Relaxed structures from a DFT study of F on O's site next to N on O's site in InGaZnO4 (P2/m); Ga and Zn ordered in rows

They can include metastable forms, forms that only their symmetry keeps from distorting, and reference structures, such as a clean host or a free molecule. Many lattices were held, and may come from another functional. Learned potentials proposed many of the starting structures, and made any amorphous part.

A supercell with the defect (1 F, 12 Ga, 12 In, 1 N, 46 O and 12 Zn atoms), relaxed in r2SCAN:
84
Lattice="1.6403 4.7527 -8.5799 1.5974 -6.6892 -8.6074 -9.9304 5.6838 -0.0275" pbc="T T T"
Ga -1.749 0.903 -17.156
O -4.914 2.78 -16.991
O -0.15 -0.096 -16.944
N -6.664 3.823 -15.138
O -1.748 0.886 -15.017
Zn -0.034 -0.058 -14.655
Ga -5.071 2.855 -14.743
O -3.361 -0.042 -12.8
O -5.032 2.826 -12.777
O 0.004 -0.023 -12.678
O -1.662 2.851 -12.65
O -6.662 5.68 -12.706
O 1.628 -2.891 -12.607
In -0.051 -1.937 -11.651
In -5.008 0.913 -11.69
In -1.695 0.917 -11.684
In -3.357 3.777 -11.674
In 1.605 0.933 -11.582
In -6.664 3.756 -11.616
O -1.721 -0.992 -10.655
O -3.367 1.856 -10.656
O -0.112 -3.849 -10.612
O -5.011 4.708 -10.618
O -6.674 7.555 -10.61
O -4.979 -0.973 -10.548
O 1.606 -0.981 -10.485
O -0.056 1.84 -10.511
O -6.623 1.862 -10.505
O -1.733 4.758 -10.52
Zn -0.207 -3.748 -8.651
Zn -1.704 -0.97 -8.674
Zn -3.323 1.865 -8.686
Ga -4.995 -1.011 -8.598
F -8.278 1.066 -8.628
Ga -6.561 1.93 -8.586
Zn -4.978 4.737 -8.644
Ga -1.715 4.708 -8.567
Zn -6.649 7.555 -8.625
Ga 1.601 -0.959 -8.543
Ga -0.072 1.852 -8.55
O -0.151 3.707 -8.494
Zn 1.627 4.625 -8.516
O -3.379 -1.971 -8.382
O -5.023 0.882 -8.364
O 1.56 0.916 -8.354
O -6.696 3.783 -8.383
O -0.008 -1.869 -8.258
O -3.315 3.78 -8.253
O -1.668 0.93 -8.245
O -4.937 6.653 -8.249
O -6.782 1.823 -6.557
O -5.051 -1.028 -6.456
O 0.066 -3.803 -6.406
O -0.078 1.883 -6.409
O -8.343 4.709 -6.437
O -1.7 4.69 -6.422
O -1.622 -0.949 -6.293
O -3.291 1.893 -6.283
O -4.936 4.753 -6.308
O -6.586 7.631 -6.317
Zn -3.341 -1.926 -6.051
Ga -0.009 -1.912 -6.082
Zn -5.024 0.911 -6.082
Ga -1.667 0.936 -6.086
Ga -3.311 3.779 -6.12
Ga -4.966 6.653 -6.129
Ga -8.32 0.848 -6.002
Zn -6.654 3.768 -6.038
Zn 0.06 3.838 -6
Zn -8.304 6.654 -6.027
O -3.315 3.791 -4.174
O -0.014 -1.92 -4.141
O -1.655 0.927 -4.136
O -5.005 0.957 -4.101
O -6.627 3.783 -4.064
O -8.28 6.639 -4.041
In -3.333 1.884 -3.079
In -4.964 4.744 -3.07
In -1.676 -0.968 -2.982
In -6.631 1.886 -3.01
In -0.008 1.895 -2.976
In -8.284 4.736 -2.993
O -0.034 -0.009 -1.938
O -4.966 2.845 -1.915

A supercell with the defect (1 F, 12 Ga, 12 In, 1 N, 46 O and 12 Zn atoms), relaxed in HSE06:
84
Lattice="1.6403 4.7527 -8.5799 1.5974 -6.6892 -8.6074 -9.9304 5.6838 -0.0275" pbc="T T T"
Ga -1.754 0.901 -17.166
O -0.158 -0.098 -16.955
O -4.91 2.781 -17
N -6.655 3.825 -15.128
O -1.753 0.884 -15.013
Ga -5.068 2.857 -14.731
Zn -0.038 -0.056 -14.645
O -3.362 -0.041 -12.791
O -5.03 2.824 -12.767
O 0 -0.023 -12.664
O -6.663 5.679 -12.706
O 1.627 -2.891 -12.595
O -1.664 2.85 -12.637
In -5.008 0.913 -11.685
In -1.696 0.918 -11.679
In -3.357 3.777 -11.67
In -0.051 -1.937 -11.649
In 1.605 0.934 -11.586
In -6.665 3.755 -11.618
O -1.722 -0.995 -10.666
O -3.367 1.856 -10.664
O -0.111 -3.851 -10.623
O -4.979 -0.974 -10.556
O -5.013 4.71 -10.632
O -6.674 7.554 -10.626
O 1.609 -0.979 -10.494
O -0.053 1.844 -10.519
O -6.622 1.865 -10.508
O -1.728 4.756 -10.526
Zn -0.208 -3.749 -8.658
Zn -1.707 -0.971 -8.68
Zn -3.322 1.866 -8.688
Zn -4.978 4.739 -8.652
Ga -5 -1.015 -8.607
Ga 1.597 -0.961 -8.553
F -8.272 1.066 -8.628
Ga -0.074 1.849 -8.559
Ga -6.558 1.931 -8.593
Ga -1.718 4.706 -8.575
Zn -6.647 7.555 -8.635
O -0.161 3.7 -8.489
Zn 1.626 4.616 -8.512
O -3.389 -1.977 -8.391
O -5.03 0.877 -8.374
O 1.553 0.911 -8.365
O -6.702 3.779 -8.389
O -0.004 -1.868 -8.268
O -1.661 0.932 -8.254
O -3.311 3.785 -8.26
O -4.933 6.656 -8.255
O -6.78 1.822 -6.554
O -5.056 -1.032 -6.451
O 0.07 -3.796 -6.395
O -0.08 1.876 -6.403
O -8.349 4.706 -6.434
O -1.708 4.692 -6.415
O -1.616 -0.943 -6.286
O -3.281 1.899 -6.28
O -4.927 4.76 -6.3
O -6.579 7.635 -6.31
Ga -0.007 -1.908 -6.074
Zn -5.02 0.908 -6.076
Ga -1.662 0.938 -6.077
Ga -3.308 3.783 -6.11
Ga -4.963 6.657 -6.119
Zn -3.343 -1.927 -6.042
Ga -8.316 0.85 -5.999
Zn -6.655 3.77 -6.034
Zn 0.057 3.837 -5.996
Zn -8.303 6.653 -6.019
O -3.317 3.789 -4.165
O -0.016 -1.919 -4.136
O -1.659 0.928 -4.13
O -5.002 0.955 -4.09
O -6.626 3.784 -4.055
O -8.279 6.641 -4.027
In -3.333 1.884 -3.075
In -4.965 4.744 -3.071
In -1.676 -0.967 -2.986
In -6.631 1.886 -3.016
In -0.009 1.894 -2.976
In -8.285 4.736 -2.993
O -0.036 -0.011 -1.949
O -4.968 2.844 -1.923

A supercell with the defect (1 F, 12 Ga, 12 In, 1 N, 46 O and 12 Zn atoms), relaxed in PBEsol:
84
Lattice="1.6403 4.7527 -8.5799 1.5974 -6.6892 -8.6074 -9.9304 5.6838 -0.0275" pbc="T T T"
Ga -1.751 0.903 -17.158
O -4.913 2.775 -16.982
O -0.15 -0.096 -16.941
N -6.667 3.821 -15.145
O -1.748 0.887 -15.018
Zn -0.037 -0.059 -14.654
Ga -5.071 2.854 -14.748
O -3.361 -0.043 -12.797
O -5.032 2.826 -12.78
O 0.001 -0.024 -12.68
O -1.662 2.85 -12.651
O -6.663 5.679 -12.71
O 1.627 -2.892 -12.609
In -5.008 0.913 -11.692
In -1.696 0.917 -11.682
In -3.358 3.777 -11.677
In -0.051 -1.937 -11.649
In 1.605 0.933 -11.586
In -6.664 3.756 -11.618
O -1.721 -0.992 -10.651
O -3.367 1.857 -10.654
O -0.112 -3.849 -10.608
O -5.011 4.709 -10.619
O -6.674 7.555 -10.611
O -4.983 -0.973 -10.549
O 1.606 -0.981 -10.487
O -0.056 1.838 -10.512
O -6.622 1.863 -10.507
O -1.733 4.757 -10.522
Zn -0.213 -3.743 -8.65
Zn -1.706 -0.969 -8.672
Zn -3.321 1.867 -8.686
Ga -4.996 -1.011 -8.599
F -8.278 1.067 -8.629
Ga -6.556 1.933 -8.589
Ga -0.073 1.85 -8.551
Zn -4.975 4.738 -8.647
Ga -1.715 4.706 -8.568
Zn -6.648 7.554 -8.63
Ga 1.601 -0.958 -8.544
O -0.149 3.706 -8.499
Zn 1.628 4.621 -8.515
O -3.378 -1.97 -8.379
O -5.018 0.884 -8.36
O 1.563 0.917 -8.352
O -6.691 3.786 -8.377
O -0.01 -1.866 -8.253
O -3.316 3.779 -8.252
O -1.669 0.929 -8.243
O -4.94 6.651 -8.249
O -6.778 1.823 -6.554
O -5.048 -1.026 -6.456
O 0.061 -3.804 -6.411
O -0.076 1.887 -6.41
O -8.341 4.71 -6.436
O -1.696 4.69 -6.424
O -1.626 -0.948 -6.294
O -3.291 1.893 -6.283
O -4.936 4.752 -6.309
O -6.59 7.627 -6.317
Ga -0.01 -1.91 -6.081
Zn -5.023 0.911 -6.081
Ga -1.665 0.937 -6.081
Ga -3.309 3.78 -6.116
Ga -4.967 6.652 -6.126
Zn -3.343 -1.927 -6.049
Ga -8.322 0.847 -6.008
Zn -6.653 3.767 -6.04
Zn 0.063 3.841 -5.998
Zn -8.306 6.654 -6.026
O -3.313 3.792 -4.17
O -0.015 -1.918 -4.14
O -1.652 0.927 -4.132
O -5.003 0.957 -4.104
O -6.626 3.783 -4.068
O -8.282 6.64 -4.042
In -3.332 1.884 -3.078
In -4.965 4.743 -3.068
In -1.677 -0.969 -2.978
In -6.631 1.885 -3.016
In -0.008 1.895 -2.97
In -8.284 4.735 -2.999
O -0.03 -0.01 -1.932
O -4.967 2.844 -1.917

A supercell with the defect (1 F, 12 Ga, 12 In, 1 N, 46 O and 12 Zn atoms), relaxed in RPBE:
84
Lattice="1.6403 4.7527 -8.5799 1.5974 -6.6892 -8.6074 -9.9304 5.6838 -0.0275" pbc="T T T"
Ga -1.749 0.903 -17.159
O -4.915 2.782 -16.995
O -0.15 -0.1 -16.943
N -6.666 3.825 -15.142
O -1.744 0.885 -15.009
Zn -0.031 -0.06 -14.655
Ga -5.075 2.859 -14.749
O -3.361 -0.044 -12.8
O -5.034 2.828 -12.784
O 0.006 -0.024 -12.683
O -1.657 2.854 -12.655
O -6.661 5.683 -12.707
O 1.628 -2.892 -12.612
In -5.009 0.913 -11.698
In -1.696 0.917 -11.689
In -3.358 3.777 -11.683
In -0.051 -1.937 -11.648
In 1.605 0.933 -11.582
In -6.664 3.757 -11.618
O -3.368 1.857 -10.657
O -0.114 -3.851 -10.608
O -1.722 -0.99 -10.649
O -5.009 4.706 -10.615
O -6.675 7.553 -10.602
O -4.979 -0.97 -10.549
O 1.606 -0.983 -10.485
O -0.061 1.834 -10.509
O -6.622 1.859 -10.509
O -1.739 4.759 -10.523
Zn -1.703 -0.97 -8.671
Zn -3.322 1.864 -8.691
Zn -0.215 -3.746 -8.648
Ga -4.994 -1.011 -8.6
F -8.283 1.057 -8.637
Ga -6.554 1.932 -8.593
Zn -4.975 4.737 -8.643
Ga -1.717 4.704 -8.57
Zn -6.652 7.554 -8.619
Ga 1.602 -0.959 -8.544
Ga -0.074 1.852 -8.549
O -0.147 3.71 -8.51
Zn 1.626 4.631 -8.514
O -3.376 -1.971 -8.379
O -5.017 0.883 -8.363
O 1.561 0.917 -8.351
O -6.692 3.786 -8.382
O -0.007 -1.867 -8.258
O -3.316 3.775 -8.254
O -4.939 6.653 -8.254
O -1.671 0.93 -8.241
O -6.783 1.823 -6.555
O 0.063 -3.805 -6.411
O -5.049 -1.027 -6.449
O -0.078 1.892 -6.405
O -8.339 4.71 -6.428
O -1.694 4.686 -6.419
O -1.623 -0.95 -6.293
O -3.296 1.89 -6.275
O -4.938 4.75 -6.307
O -6.589 7.631 -6.316
Zn -3.34 -1.926 -6.052
Ga -0.007 -1.912 -6.074
Zn -5.03 0.914 -6.083
Ga -1.666 0.937 -6.08
Ga -3.309 3.778 -6.116
Ga -4.966 6.653 -6.127
Ga -8.322 0.845 -6.005
Zn -6.651 3.762 -6.037
Zn 0.068 3.843 -5.999
Zn -8.306 6.655 -6.029
O -3.312 3.795 -4.171
O -0.015 -1.919 -4.136
O -1.65 0.925 -4.133
O -5.008 0.96 -4.106
O -6.628 3.782 -4.066
O -8.282 6.637 -4.047
In -3.332 1.884 -3.085
In -4.964 4.743 -3.069
In -1.677 -0.968 -2.972
In -6.631 1.886 -3.006
In -0.008 1.895 -2.974
In -8.284 4.735 -2.992
O -0.03 -0.007 -1.932
O -4.963 2.846 -1.915
